Relaxed surfaces of NaTaS2 (P63/mmc)

Miller indices refer to the conventional cell with roughly a = 3.4 Å, c = 14.2 Å. A slab's termination, or an adsorbate's site, needn't be the most stable one. Unless it was free, the lattice is the bulk crystal's, which may come from another functional.

A (0001) slab (4 Na, 8 S and 4 Ta atoms), relaxed in r2SCAN:
16
Lattice="3.3907 0 0 0 5.8729 0 0 0 29.0861" pbc="T T F"
Na 0 5.864 7.635
S 0 1.969 9.452
S 1.695 4.883 9.468
Ta 0 0.012 10.999
Ta 1.695 2.924 10.986
S 1.695 4.89 12.545
S 0 1.961 12.553
Na 1.695 2.94 14.547
Na 0 5.869 14.539
S 1.695 0.975 16.534
S 0 3.919 16.541
Ta 0 0.013 18.101
Ta 1.695 2.925 18.087
S 1.695 0.967 19.634
S 0 3.926 19.618
Na 1.695 2.945 21.451

A (0001) slab (2 Na, 4 S and 2 Ta atoms), relaxed in r2SCAN with the first 3 atoms held:
8
Lattice="3.3907 0 0 -1.6954 2.9364 0 0 0 27.0928" pbc="T T F"
Na 0 0 12.55
S 0 1.958 14.543
Ta 0 0 16.096
S 1.695 0.979 7.503
Ta 0 0 8.999
S 1.695 0.979 10.572
S 0 1.958 17.648
Na 0 0 19.67
